Relaxed structures: C2/m TaAs2(100) on Cmcm BaPdS2(110)

4 cells of TaAs2(100) on 3 of BaPdS2(110), with [011] along [1-12]; the film is strained by +1.5% and −1.2% in the plane and +0.1% along its normal. The learned potential PET-MAD placed the film on the substrate, for up to three pairs of terminations. DFT then relaxed up to 6 Å on each side of the interface, with the rest of the substrate held and the rest of the film rigid, and the same atoms of each slab alone.

The interface (48 As, 24 Ba, 24 Pd, 48 S and 24 Ta atoms), relaxed in r2SCAN+rVV10:
168
Lattice="5.6048 6.3187 0 -11.2096 6.3187 0 0 0 48" pbc="T T F"
S -7.006 4.353 7.267
S -1.401 4.353 7.267
S -7.006 10.671 7.267
Ba -1.399 1.13 7.477
Ba -7.003 7.449 7.477
Ba -1.399 7.449 7.477
S -9.805 6.271 8.298
S -4.2 6.271 8.298
S 1.404 6.271 8.298
Pd -5.594 4.503 9.144
Pd -2.806 4.508 9.148
Pd 0.011 4.503 9.144
Pd 2.798 4.508 9.148
Pd -5.594 10.822 9.144
Pd -2.806 10.827 9.148
S -1.399 2.796 10.016
S -7.004 9.114 10.016
S -1.399 9.114 10.016
S -4.202 4.587 11.096
S 1.402 4.587 11.096
S -4.202 10.906 11.096
Ba -9.806 7.703 11.199
Ba -4.201 7.703 11.199
Ba 1.404 7.703 11.199
Ba -7.006 4.122 12.904
Ba -1.401 4.122 12.904
Ba -7.006 10.44 12.904
S -1.401 0.945 12.994
S -7.006 7.264 12.994
S -1.401 7.264 12.994
S -4.204 2.681 14.097
S 1.401 2.681 14.097
S -4.204 8.999 14.097
Pd 0 0.95 14.903
Pd -8.407 7.269 14.903
Pd -5.605 7.269 14.903
Pd -2.802 7.269 14.903
Pd 0 7.269 14.903
Pd 2.802 7.269 14.903
S -7.006 5.538 15.71
S -1.401 5.538 15.71
S 4.204 5.538 15.71
S -9.808 7.274 16.813
S -4.204 7.274 16.813
S 1.401 7.274 16.813
Ba -4.204 4.097 16.903
Ba 1.401 4.097 16.903
Ba -4.204 10.416 16.903
Ba -7.006 6.806 18.624
Ba -1.401 6.806 18.624
Ba 4.204 6.806 18.624
S -1.401 3.629 18.714
S -7.006 9.948 18.714
S -1.401 9.948 18.714
S -4.204 5.365 19.817
S 1.401 5.365 19.817
S -4.204 11.684 19.817
Pd -5.605 3.634 20.623
Pd -2.802 3.634 20.623
Pd 0 3.634 20.623
Pd 2.802 3.634 20.623
Pd -5.605 9.953 20.623
Pd -2.802 9.953 20.623
S -1.401 1.904 21.43
S -7.006 8.223 21.43
S -1.401 8.223 21.43
S -4.204 3.639 22.533
S 1.401 3.639 22.533
S -4.204 9.958 22.533
Ba -9.808 6.782 22.623
Ba -4.204 6.782 22.623
Ba 1.401 6.782 22.623
Ba -6.974 9.439 24.192
Ba -1.418 9.483 24.278
Ba -1.475 3.199 24.37
S -1.362 6.322 24.373
S -6.993 6.252 24.616
S 4.115 6.229 25.14
S 1.416 1.962 25.324
S -4.274 8.272 25.425
S 1.334 8.284 25.487
Pd -2.812 6.544 26.3
Pd -0.08 6.574 26.43
Pd -5.63 6.669 26.605
Pd -8.375 6.75 26.569
Pd 0.011 0.739 26.857
Pd 2.705 7.01 26.984
S -1.425 4.781 27.201
Ba 1.635 4.042 27.433
Ba -4.269 3.874 27.783
S -7.071 5.209 27.939
Ba -4.402 10.167 27.857
S 4.226 5.836 28.294
S -4.085 7.071 28.263
S -9.469 7.424 28.459
S 0.938 6.939 28.709
As 0.057 2.999 30.223
As -1.375 5.913 30.349
As -2.57 8.973 30.269
As -9.588 5.844 30.369
As -6.287 9.34 30.433
Ta -7.158 5.016 30.463
As -4.781 6.234 30.452
As 3.61 6.168 30.524
As -3.299 3.073 30.581
Ta 1.117 5.26 30.74
Ta -0.163 8.17 30.691
Ta -8.747 8.313 30.738
Ta -4.461 8.264 32.137
Ta -1.607 1.972 32.178
As -5.41 3.984 32.204
Ta -3.041 5.112 32.212
As -6.875 7.152 32.197
Ta -5.851 11.412 32.178
As 2.94 4.042 32.301
As 1.581 7.234 32.369
As -3.288 10.662 32.58
As 0.917 1.211 32.726
As -0.502 4.388 32.706
As -1.882 7.498 32.67
As -2.785 3.333 34.24
As -4.194 6.508 34.217
As 4.231 6.478 34.224
As -5.59 9.633 34.194
As -6.206 3.679 34.568
As 2.188 3.681 34.605
As -7.599 6.816 34.57
As 0.784 6.837 34.624
Ta -10.031 5.736 34.724
Ta -3.029 8.905 34.715
Ta -0.231 2.582 34.752
Ta -1.64 5.751 34.759
Ta -4.421 2.581 36.234
Ta -5.822 5.741 36.234
Ta 2.585 5.741 36.234
Ta -7.223 8.9 36.234
As -8.239 4.651 36.342
As 0.168 4.651 36.342
As -9.64 7.811 36.342
As -1.233 7.811 36.342
As -1.866 1.835 36.793
As -3.268 4.994 36.793
As -4.669 8.154 36.793
As -6.07 11.313 36.793
As -5.57 3.959 38.246
As 2.837 3.959 38.246
As -6.971 7.119 38.246
As 1.436 7.119 38.246
As 0.787 1.143 38.634
As -0.614 4.303 38.634
As -2.015 7.462 38.634
As -3.417 10.622 38.634
Ta -3.011 3.213 38.861
Ta -4.413 6.373 38.861
Ta 3.995 6.373 38.861
Ta -5.814 9.532 38.861
Ta 1.212 3.224 40.169
Ta -8.596 6.383 40.169
Ta -0.189 6.383 40.169
Ta -1.59 9.543 40.169
As -1.202 2.122 40.486
As -2.603 5.282 40.486
As -4.005 8.441 40.486
As -5.406 11.6 40.486
As -6.253 5.541 40.762
As 2.154 5.541 40.762
As -7.654 8.7 40.762
As 0.753 8.7 40.762

The strained slab of C2/m TaAs2(100) alone (48 As and 24 Ta atoms), relaxed in r2SCAN+rVV10:
72
Lattice="5.6048 6.3187 0 -11.2096 6.3187 0 0 0 24" pbc="T T F"
As 0.236 2.788 6.557
As -9.573 5.948 6.557
As -1.166 5.948 6.557
As -2.567 9.107 6.557
As -3.46 3.022 6.951
As -4.861 6.182 6.951
As 3.546 6.182 6.951
As -6.263 9.341 6.951
Ta -7.307 5.06 7.328
Ta 1.1 5.06 7.328
Ta -8.708 8.219 7.328
Ta -0.301 8.219 7.328
Ta -1.634 1.935 8.645
Ta -3.035 5.094 8.645
Ta -4.436 8.254 8.645
Ta -5.838 11.413 8.645
As -5.413 4.014 8.821
As 2.994 4.014 8.821
As -6.815 7.173 8.821
As 1.593 7.173 8.821
As 0.887 1.165 9.223
As -0.514 4.325 9.223
As -1.915 7.484 9.223
As -3.316 10.643 9.223
As -2.807 3.298 10.706
As -4.208 6.458 10.706
As 4.199 6.458 10.706
As -5.609 9.617 10.706
As -6.229 3.649 11.133
As 2.178 3.649 11.133
As -7.63 6.809 11.133
As 0.777 6.809 11.133
Ta -0.254 2.548 11.256
Ta -10.063 5.707 11.256
Ta -1.655 5.707 11.256
Ta -3.057 8.867 11.256
Ta -4.432 2.553 12.749
Ta -5.834 5.712 12.749
Ta 2.574 5.712 12.749
Ta -7.235 8.871 12.749
As 0.157 4.623 12.857
As -9.652 7.782 12.857
As -1.244 7.782 12.857
As -2.646 10.941 12.857
As -1.878 1.806 13.308
As -3.279 4.966 13.308
As -4.68 8.125 13.308
As -6.081 11.284 13.308
As -5.581 3.93 14.762
As 2.826 3.93 14.762
As -6.982 7.09 14.762
As 1.425 7.09 14.762
As 0.776 1.115 15.15
As -0.626 4.274 15.15
As -2.027 7.434 15.15
As -3.428 10.593 15.15
Ta -3.023 3.185 15.376
Ta -4.424 6.344 15.376
Ta 3.983 6.344 15.376
Ta -5.825 9.504 15.376
Ta 1.201 3.195 16.684
Ta -8.608 6.355 16.684
Ta -0.2 6.354 16.684
Ta -1.602 9.514 16.684
As -1.214 2.094 17.001
As -2.615 5.253 17.001
As -4.016 8.412 17.001
As -5.417 11.572 17.001
As -6.264 5.512 17.278
As 2.143 5.512 17.278
As -7.665 8.672 17.278
As 0.742 8.672 17.278
